Relaxed structures: P6/mmm TaB2(10-11) on Ia-3 Gd2O3(110)

6 cells of TaB2(10-11) on 1 of Gd2O3(110), with [1-210] along [1-1-1]; the film is strained by +2.9% and +0.4% in the plane and −0.2% along its normal. The learned potential PET-MAD placed the film on the substrate, for up to three pairs of terminations. DFT then relaxed up to 6 Å on each side of the interface, with the rest of the substrate held and the rest of the film rigid, and the same atoms of each slab alone.

The strained slab of P6/mmm TaB2(10-11) alone (72 B and 36 Ta atoms), relaxed in r2SCAN+rVV10:
108
Lattice="9.281 0 0 -3.0936 8.7502 0 0 0 24" pbc="T T F"
B 0.884 0.859 6.522
B 3.977 0.859 6.522
B 7.072 0.859 6.522
B -0.662 5.234 6.522
B 2.431 5.234 6.522
B 5.524 5.234 6.522
B 2.433 1.497 6.871
B 5.527 1.497 6.873
B 8.621 1.497 6.872
Ta 0.886 3.386 6.941
Ta 3.979 3.386 6.941
Ta 7.073 3.386 6.941
B 0.887 5.872 6.872
B 3.98 5.872 6.872
B 7.074 5.872 6.872
Ta -0.661 7.761 6.941
Ta 2.433 7.761 6.941
Ta 5.526 7.761 6.941
B -0.662 2.632 8.56
B 2.432 2.631 8.56
B 5.525 2.632 8.56
B -2.209 7.007 8.56
B 0.885 7.007 8.56
B 3.978 7.007 8.56
Ta 0.885 0.761 8.923
Ta 3.979 0.761 8.923
Ta 7.073 0.761 8.923
Ta -0.661 5.136 8.923
Ta 2.432 5.136 8.923
Ta 5.526 5.136 8.923
B 0.885 3.237 9.232
B 3.979 3.237 9.232
B 7.072 3.237 9.232
B -0.662 7.612 9.232
B 2.432 7.612 9.232
B 5.526 7.612 9.232
B 2.439 0.028 10.623
B 5.533 0.028 10.623
B 8.627 0.028 10.623
B 0.892 4.403 10.623
B 3.986 4.403 10.623
B 7.08 4.403 10.623
Ta -0.664 2.515 10.977
Ta 2.43 2.515 10.977
Ta 5.524 2.514 10.977
Ta -2.211 6.89 10.977
Ta 0.883 6.89 10.977
Ta 3.977 6.89 10.977
B 0.894 0.607 11.309
B 3.987 0.607 11.309
B 7.081 0.607 11.309
B -0.653 4.982 11.309
B 2.441 4.982 11.309
B 5.534 4.982 11.309
B 0.893 1.757 12.691
B 3.987 1.757 12.691
B 7.081 1.757 12.691
B -0.654 6.132 12.691
B 2.44 6.132 12.691
B 5.534 6.132 12.691
Ta 0.893 4.222 13.036
Ta 3.987 4.222 13.036
Ta 7.081 4.222 13.036
Ta -0.654 8.597 13.036
Ta 2.44 8.597 13.036
Ta 5.534 8.597 13.036
B -0.654 2.324 13.379
B 2.44 2.324 13.379
B 5.534 2.324 13.379
B -2.2 6.699 13.379
B 0.893 6.699 13.379
B 3.987 6.699 13.379
B -0.654 3.496 14.762
B 2.44 3.496 14.762
B 5.533 3.496 14.762
B -2.201 7.871 14.762
B 0.893 7.871 14.762
B 3.986 7.871 14.762
Ta 0.893 1.59 15.085
Ta 3.987 1.59 15.085
Ta 7.081 1.59 15.085
Ta -0.654 5.965 15.085
Ta 2.44 5.965 15.085
Ta 5.534 5.965 15.085
B 0.893 4.099 15.441
B 3.987 4.099 15.441
B 7.08 4.099 15.441
B -0.654 8.474 15.441
B 2.44 8.474 15.441
B 5.534 8.474 15.441
B 2.44 0.869 17.134
B 5.533 0.869 17.134
B 8.627 0.869 17.134
Ta -0.653 3.349 17.071
Ta 2.441 3.349 17.071
Ta 5.534 3.349 17.071
B 0.893 5.244 17.134
B 3.986 5.244 17.134
B 7.08 5.244 17.134
Ta -2.2 7.725 17.071
Ta 0.894 7.725 17.071
Ta 3.987 7.725 17.071
B 0.894 1.528 17.465
B 3.988 1.528 17.465
B 7.081 1.528 17.465
B -0.653 5.903 17.465
B 2.441 5.903 17.465
B 5.534 5.903 17.465

The interface (72 B, 40 Gd, 60 O and 36 Ta atoms), relaxed in r2SCAN+rVV10:
208
Lattice="9.281 0 0 -3.0936 8.7502 0 0 0 43.2" pbc="T T F"
O 5.227 0.868 6.595
O 5.501 8.121 6.634
Gd 1.771 5.185 6.666
O 3.972 5.198 6.713
O -0.416 5.6 6.825
Gd 4.447 2.975 6.861
O 2.098 3.131 6.938
Gd -1.784 7.336 6.865
Gd 7.387 1.198 7.017
O 6.569 3.303 7
Gd 4.451 6.703 8.213
O -0.764 8.646 8.193
O 2.084 6.516 8.335
O -0.491 2.303 8.486
Gd -1.507 4.33 8.45
Gd 1.518 8.736 8.514
O 6.686 6.398 8.621
Gd 1.705 2.024 8.794
O 6.862 0.111 8.859
O 4.056 2.179 8.861
O 4.108 5.671 10.235
Gd -1.333 7.495 10.217
O 6.68 3.291 10.258
O -0.475 5.331 10.346
Gd 7.919 1.392 10.423
Gd 1.743 5.739 10.432
O 2.074 3.516 10.494
O 0.865 0.794 10.595
O 0.834 7.917 10.579
Gd 4.456 3.443 10.654
O 3.95 8.743 11.943
Gd 7.54 4.512 12.025
O -2.355 6.801 12.038
O 3.833 1.873 12.168
Gd 1.547 2.188 12.263
Gd 4.641 6.563 12.263
O -0.739 2.502 12.357
O 2.355 6.324 12.488
Gd 1.741 8.613 12.5
O 5.331 4.383 12.582
Gd 7.928 0.957 13.919
O 2.238 3.554 13.991
O -0.856 5.189 14.004
O 1.01 0.875 14.085
Gd 4.447 3.007 14.157
Gd -1.741 7.382 14.157
O 0.489 7.807 14.229
O 5.699 1.107 14.323
O 5.177 7.485 14.31
Gd 1.353 5.606 14.395
O 5.448 4.3 15.732
O 8.271 2.14 15.827
Gd 1.353 2.325 15.814
O 2.605 6.7 15.957
Gd 4.641 0 16.052
O 3.582 2.05 16.146
Gd -1.547 4.375 16.052
Gd 4.835 6.426 16.289
O -2.083 6.61 16.276
O 0.739 4.45 16.371
Gd 4.835 3.144 17.709
O 1.01 1.265 17.793
O 0.489 7.643 17.78
O 5.699 0.943 17.874
Gd 7.928 1.368 17.946
Gd 1.741 5.743 17.946
O 5.177 7.875 18.018
O 7.043 3.562 18.099
O 3.95 5.196 18.112
Gd -1.741 7.794 18.184
Gd 4.426 0.138 19.613
O 3.861 2.418 19.628
O 0.884 4.401 19.577
O 6.925 6.239 19.749
Gd 1.569 2.194 19.813
Gd 4.634 6.554 19.814
O 8.555 1.965 20.025
O 2.337 6.874 19.991
O 2.197 -0.001 20.107
Gd -1.33 4.242 20.067
O 5.306 7.925 21.55
O 5.376 0.831 21.578
O 4.096 5.241 21.619
Gd 1.752 5.338 21.591
Gd 4.481 3.002 21.777
O 2.191 3.152 21.825
O 6.675 3.468 21.785
Gd -1.764 7.358 21.765
Gd 7.601 1.265 21.944
O -0.484 5.509 21.948
O 2.537 0.004 22.901
O -0.335 2.478 23.136
Gd 4.462 6.706 23.272
Gd 1.547 8.705 23.527
Gd 1.768 1.903 23.565
Gd 7.73 4.378 23.555
O 2.253 6.532 23.702
O 6.542 6.342 23.781
O 4.088 2.171 23.927
O 7.061 0.125 23.958
B 4.116 8.69 25.399
B 2.571 4.092 25.828
B 5.738 4.09 25.807
B -0.491 4.138 25.936
B -2.049 8.535 25.869
B 4.158 4.736 26.039
B 1.019 8.461 25.978
Ta 4.138 2.275 26.067
Ta 2.55 6.564 26.103
Ta 5.793 6.617 26.144
B 8.764 0.379 26.229
B 2.579 0.396 26.262
B 5.687 0.359 26.319
Ta 7.24 2.262 26.292
B 1.053 4.752 26.264
Ta -0.5 6.646 26.283
Ta 1.019 2.28 26.37
B 7.246 4.742 26.385
B 5.681 1.51 27.843
B 4.151 5.929 27.781
B 2.617 1.529 27.874
B 8.748 1.48 27.904
B -2.057 5.904 27.876
B 1.068 5.896 27.863
Ta 2.626 4.02 28.219
Ta 5.668 4.009 28.195
Ta -2.063 8.407 28.236
Ta 1.066 8.386 28.245
Ta 4.136 8.369 28.203
Ta -0.508 4.029 28.251
B 4.145 2.123 28.52
B -0.496 6.504 28.544
B 2.608 6.484 28.52
B 5.681 6.493 28.527
B 1.045 2.114 28.573
B 7.221 2.094 28.569
B 1.063 3.28 29.94
B 4.151 3.276 29.931
B 7.237 3.275 29.932
B 2.61 7.647 29.927
B 5.692 7.648 29.932
B -0.497 7.654 29.933
Ta 2.598 1.39 30.288
Ta 5.677 1.384 30.277
Ta 8.784 1.376 30.301
Ta 7.234 5.749 30.284
Ta 1.047 5.778 30.284
Ta 4.141 5.761 30.279
B -0.49 3.856 30.616
B 2.604 3.856 30.616
B 5.698 3.856 30.616
B -2.037 8.231 30.616
B 1.057 8.231 30.616
B 4.151 8.231 30.616
B 1.056 0.63 31.998
B 4.15 0.63 31.998
B 7.244 0.63 31.998
B -0.49 5.006 31.998
B 2.603 5.006 31.998
B 5.697 5.006 31.998
Ta 1.056 3.096 32.342
Ta 4.15 3.096 32.342
Ta 7.244 3.096 32.342
Ta -0.49 7.471 32.342
Ta 2.603 7.471 32.342
Ta 5.697 7.471 32.342
B 2.603 1.198 32.686
B 5.697 1.198 32.686
B 8.79 1.198 32.686
B 1.056 5.573 32.686
B 4.15 5.573 32.686
B 7.244 5.573 32.686
B -0.491 2.37 34.068
B 2.603 2.37 34.068
B 5.696 2.37 34.068
B -2.038 6.745 34.068
B 1.056 6.745 34.068
B 4.149 6.745 34.068
Ta 1.056 0.464 34.392
Ta 4.15 0.464 34.392
Ta 7.244 0.464 34.392
Ta -0.49 4.839 34.392
Ta 2.603 4.839 34.392
Ta 5.697 4.839 34.392
B 1.056 2.973 34.748
B 4.15 2.973 34.748
B 7.244 2.973 34.748
B -0.49 7.348 34.748
B 2.603 7.348 34.748
B 5.697 7.348 34.748
Ta -0.49 2.223 36.377
Ta 2.604 2.223 36.377
Ta 5.697 2.223 36.377
B 1.056 4.118 36.441
B 4.15 4.118 36.441
B 7.243 4.118 36.441
Ta -2.037 6.599 36.377
Ta 1.057 6.599 36.377
Ta 4.151 6.599 36.377
B -0.491 8.493 36.441
B 2.603 8.493 36.441
B 5.696 8.493 36.441
B 1.057 0.402 36.772
B 4.151 0.402 36.772
B 7.244 0.402 36.772
B -0.49 4.777 36.772
B 2.604 4.777 36.772
B 5.697 4.777 36.772
